Relaxed surfaces of PtIr3Sn4 (Pmna)

Miller indices refer to the conventional cell with roughly a = 8.1 Å, b = 7.0 Å, c = 5.6 Å. A slab's termination, or an adsorbate's site, needn't be the most stable one. Unless it was free, the lattice is the bulk crystal's, which may come from another functional.

A (010) slab (12 Ir, 4 Pt and 16 Sn atoms), relaxed in RPBE with the first 16 atoms held:
32
Lattice="5.6487 0 0 0 8.2148 0 0 0 27.2819" pbc="T T F"
Sn 1.453 0 6.162
Sn 1.371 4.107 6.162
Ir 5.582 2.014 7.041
Ir 2.892 2.093 7.041
Ir 2.892 6.121 7.041
Ir 5.582 6.201 7.041
Sn 4.177 0 8.226
Sn 4.296 4.107 8.226
Sn 1.412 2.054 9.311
Sn 1.412 6.161 9.311
Pt 0 0 10.596
Ir 2.824 0 10.596
Ir 0 4.107 10.596
Pt 2.824 4.107 10.596
Sn 4.237 2.054 11.793
Sn 4.237 6.161 11.793
Sn 1.465 0 12.985
Sn 1.359 4.107 12.985
Ir 5.64 2.016 14.131
Ir 2.833 2.092 14.131
Ir 2.833 6.123 14.131
Ir 5.64 6.199 14.131
Sn 4.194 0 15.319
Sn 4.279 4.107 15.319
Sn 1.412 2.054 16.46
Sn 1.412 6.161 16.46
Ir 2.843 0 17.645
Ir 5.63 4.107 17.645
Pt 0.088 0 17.678
Pt 2.736 4.107 17.678
Sn 4.237 2.054 18.649
Sn 4.237 6.161 18.649

A (010) slab with H added as an adsorbate (1 H, 24 Ir, 8 Pt and 32 Sn atoms), relaxed in RPBE with the first 32 atoms held:
65
Lattice="5.6487 8.2148 0 -5.6487 8.2148 0 0 0 27.2819" pbc="T T F"
Sn -1.412 2.054 6.151
Sn -1.412 6.161 6.151
Sn 4.237 6.161 6.151
Sn -1.412 10.269 6.151
Pt 2.741 4.107 7.118
Pt -5.565 8.215 7.118
Pt 0.084 8.215 7.118
Pt 2.741 12.322 7.118
Ir -0.022 4.107 7.154
Ir -2.802 8.215 7.154
Ir 2.847 8.215 7.154
Ir -0.022 12.322 7.154
Sn 1.412 2.054 8.316
Sn -4.237 6.161 8.316
Sn 1.412 6.161 8.316
Sn 1.412 10.269 8.316
Sn -1.359 4.107 9.5
Sn -1.466 8.215 9.5
Sn 4.183 8.215 9.5
Sn -1.359 12.322 9.5
Ir 0 2.017 10.647
Ir -2.824 6.124 10.647
Ir 2.824 6.124 10.647
Ir 0 6.198 10.647
Ir 0 10.232 10.647
Ir -2.824 10.305 10.647
Ir 2.824 10.305 10.647
Ir 0 14.413 10.647
Sn 1.359 4.107 11.793
Sn -4.183 8.215 11.793
Sn 1.466 8.215 11.793
Sn 1.359 12.322 11.793
Sn -1.412 2.054 12.987
Sn -1.41 6.151 12.992
Sn 4.235 6.171 12.992
Sn -1.412 10.269 12.99
Ir 0.009 4.094 14.181
Pt 2.812 4.111 14.176
Pt -5.635 8.223 14.187
Ir -2.83 8.211 14.166
Pt 0.013 8.211 14.176
Ir 2.815 8.228 14.181
Ir 0.006 12.326 14.166
Pt 2.811 12.314 14.187
Sn -4.233 10.267 15.448
Sn 1.408 10.27 15.448
Sn -4.237 6.161 15.457
Sn 1.412 6.161 15.46
Sn -1.476 8.221 16.549
Sn -1.348 12.316 16.549
Sn -1.352 4.052 16.563
Sn 4.176 8.27 16.563
Ir -2.755 6.1 17.711
Ir 2.897 6.136 17.713
Ir -0.073 6.186 17.713
Ir -0.038 10.223 17.704
Ir -2.786 10.314 17.704
Ir -0.069 14.437 17.711
Ir -0.005 2.01 17.84
Ir 2.829 10.312 17.84
Sn 1.402 4.139 18.651
Sn -4.15 8.183 18.661
Sn 1.423 8.184 18.651
Sn 1.326 12.354 18.661
H -1.412 2.054 18.91

A (010) slab with H added as an adsorbate (1 H, 24 Ir, 8 Pt and 32 Sn atoms), relaxed in RPBE with the first 32 atoms held:
65
Lattice="5.6487 8.2148 0 -5.6487 8.2148 0 0 0 27.2819" pbc="T T F"
Sn 1.371 4.107 6.162
Sn -4.195 8.215 6.162
Sn 1.453 8.215 6.162
Sn 1.371 12.322 6.162
Ir -0.067 2.014 7.041
Ir -2.757 6.121 7.041
Ir 2.892 6.121 7.041
Ir -0.067 6.201 7.041
Ir -0.067 10.229 7.041
Ir -2.757 10.308 7.041
Ir 2.892 10.308 7.041
Ir -0.067 14.416 7.041
Sn -1.352 4.107 8.226
Sn -1.472 8.215 8.226
Sn 4.177 8.215 8.226
Sn -1.352 12.322 8.226
Sn 1.412 2.054 9.311
Sn -4.237 6.161 9.311
Sn 1.412 6.161 9.311
Sn 1.412 10.269 9.311
Pt 0 0 10.596
Pt -2.824 4.107 10.596
Ir 0 4.107 10.596
Pt 2.824 4.107 10.596
Ir -2.824 8.215 10.596
Pt 0 8.215 10.596
Ir 2.824 8.215 10.596
Ir 0 12.322 10.596
Sn -1.412 2.054 11.793
Sn -1.412 6.161 11.793
Sn 4.237 6.161 11.793
Sn -1.412 10.269 11.793
Sn 1.362 4.107 12.975
Sn -4.189 8.22 12.984
Sn 1.459 8.209 12.984
Sn 1.36 12.322 12.979
Ir -0.007 2.03 14.133
Ir -2.821 6.125 14.125
Ir 2.83 6.119 14.128
Ir -0.007 6.185 14.133
Ir -0.005 10.236 14.129
Ir -2.818 10.311 14.128
Ir 2.827 10.304 14.125
Ir -0.005 14.408 14.129
Sn -1.369 4.107 15.327
Sn -1.453 8.214 15.313
Sn 4.196 8.216 15.313
Sn -1.378 12.322 15.327
Sn 1.419 2.087 16.46
Sn 1.419 6.128 16.46
Sn -4.234 6.159 16.461
Sn 1.414 10.27 16.461
Ir -2.803 8.231 17.636
Ir 2.845 8.199 17.636
Ir -0.024 12.322 17.633
Pt -5.551 8.237 17.658
Pt 0.098 8.193 17.658
Pt 2.764 12.322 17.656
Ir -0.025 4.107 17.782
Pt 2.782 4.107 17.817
Sn -1.445 6.186 18.683
Sn -1.357 10.24 18.687
Sn 4.204 10.244 18.683
Sn -1.357 14.405 18.687
H 1.313 4.107 18.882

A (010) slab with S added as an adsorbate (24 Ir, 8 Pt, 1 S and 32 Sn atoms), relaxed in RPBE with the first 32 atoms held:
65
Lattice="5.6487 8.2148 0 -5.6487 8.2148 0 0 0 27.2819" pbc="T T F"
Sn -1.412 2.054 6.151
Sn -1.412 6.161 6.151
Sn 4.237 6.161 6.151
Sn -1.412 10.269 6.151
Pt 2.741 4.107 7.118
Pt -5.565 8.215 7.118
Pt 0.084 8.215 7.118
Pt 2.741 12.322 7.118
Ir -0.022 4.107 7.154
Ir -2.802 8.215 7.154
Ir 2.847 8.215 7.154
Ir -0.022 12.322 7.154
Sn 1.412 2.054 8.316
Sn -4.237 6.161 8.316
Sn 1.412 6.161 8.316
Sn 1.412 10.269 8.316
Sn -1.359 4.107 9.5
Sn -1.466 8.215 9.5
Sn 4.183 8.215 9.5
Sn -1.359 12.322 9.5
Ir 0 2.017 10.647
Ir -2.824 6.124 10.647
Ir 2.824 6.124 10.647
Ir 0 6.198 10.647
Ir 0 10.232 10.647
Ir -2.824 10.305 10.647
Ir 2.824 10.305 10.647
Ir 0 14.413 10.647
Sn 1.359 4.107 11.793
Sn -4.183 8.215 11.793
Sn 1.466 8.215 11.793
Sn 1.359 12.322 11.793
Sn -1.41 2.068 12.995
Sn -1.412 6.161 12.976
Sn 4.237 6.161 12.985
Sn -1.414 10.254 12.995
Pt -2.835 4.131 14.187
Ir 0.003 4.137 14.184
Pt 2.812 4.107 14.174
Pt -5.636 8.215 14.174
Ir -2.828 8.185 14.184
Pt 0.011 8.192 14.187
Ir 2.822 8.215 14.165
Ir 0.002 12.322 14.165
Sn 1.412 2.054 15.434
Sn 1.412 10.269 15.432
Sn -4.235 6.158 15.461
Sn 1.411 6.164 15.461
Sn 4.184 8.196 16.541
Sn -1.36 12.341 16.541
Sn -1.362 4.217 16.571
Sn -1.462 8.105 16.571
Ir -0.088 2.081 17.672
Ir 2.851 6.128 17.716
Ir -2.737 10.241 17.672
Ir -0.083 10.185 17.673
Ir 2.907 10.352 17.673
Ir -0.026 14.409 17.716
Ir -2.833 6.128 18.022
Ir 0.009 6.194 18.022
Sn 1.485 4.029 18.643
Sn -4.309 8.293 18.643
Sn 1.549 8.294 18.656
Sn 1.276 12.243 18.656
S -1.412 6.161 19.778

A (010) slab with S added as an adsorbate (24 Ir, 8 Pt, 1 S and 32 Sn atoms), relaxed in RPBE with the first 32 atoms held:
65
Lattice="5.6487 8.2148 0 -5.6487 8.2148 0 0 0 27.2819" pbc="T T F"
Sn 1.371 4.107 6.162
Sn -4.195 8.215 6.162
Sn 1.453 8.215 6.162
Sn 1.371 12.322 6.162
Ir -0.067 2.014 7.041
Ir -2.757 6.121 7.041
Ir 2.892 6.121 7.041
Ir -0.067 6.201 7.041
Ir -0.067 10.229 7.041
Ir -2.757 10.308 7.041
Ir 2.892 10.308 7.041
Ir -0.067 14.416 7.041
Sn -1.352 4.107 8.226
Sn -1.472 8.215 8.226
Sn 4.177 8.215 8.226
Sn -1.352 12.322 8.226
Sn 1.412 2.054 9.311
Sn -4.237 6.161 9.311
Sn 1.412 6.161 9.311
Sn 1.412 10.269 9.311
Pt 0 0 10.596
Pt -2.824 4.107 10.596
Ir 0 4.107 10.596
Pt 2.824 4.107 10.596
Ir -2.824 8.215 10.596
Pt 0 8.215 10.596
Ir 2.824 8.215 10.596
Ir 0 12.322 10.596
Sn -1.412 2.054 11.793
Sn -1.412 6.161 11.793
Sn 4.237 6.161 11.793
Sn -1.412 10.269 11.793
Sn 1.357 4.115 12.994
Sn -4.187 8.215 12.965
Sn 1.455 8.215 12.981
Sn 1.357 12.315 12.994
Ir -0.002 2.004 14.116
Ir -2.822 6.145 14.121
Ir 2.832 6.141 14.129
Ir -0.017 6.209 14.134
Ir -0.017 10.221 14.134
Ir -2.822 10.284 14.121
Ir 2.832 10.289 14.129
Ir -0.002 14.425 14.116
Sn -1.38 4.105 15.3
Sn -1.38 12.325 15.3
Sn -1.495 8.215 15.392
Sn 4.213 8.215 15.362
Sn 1.409 6.146 16.456
Sn -4.227 6.216 16.456
Sn -4.227 10.214 16.456
Sn 1.409 10.283 16.456
Ir -0.013 4.051 17.605
Pt 2.736 4.051 17.641
Ir -0.013 12.379 17.605
Pt 2.736 12.379 17.641
Pt 0.066 8.215 17.671
Ir 2.808 8.215 17.654
Pt -5.636 8.215 17.801
Ir -2.808 8.215 17.951
Sn -1.29 6.102 18.717
Sn 4.133 6.119 18.703
Sn -1.29 10.328 18.717
Sn 4.133 10.311 18.703
S -4.243 8.215 19.718
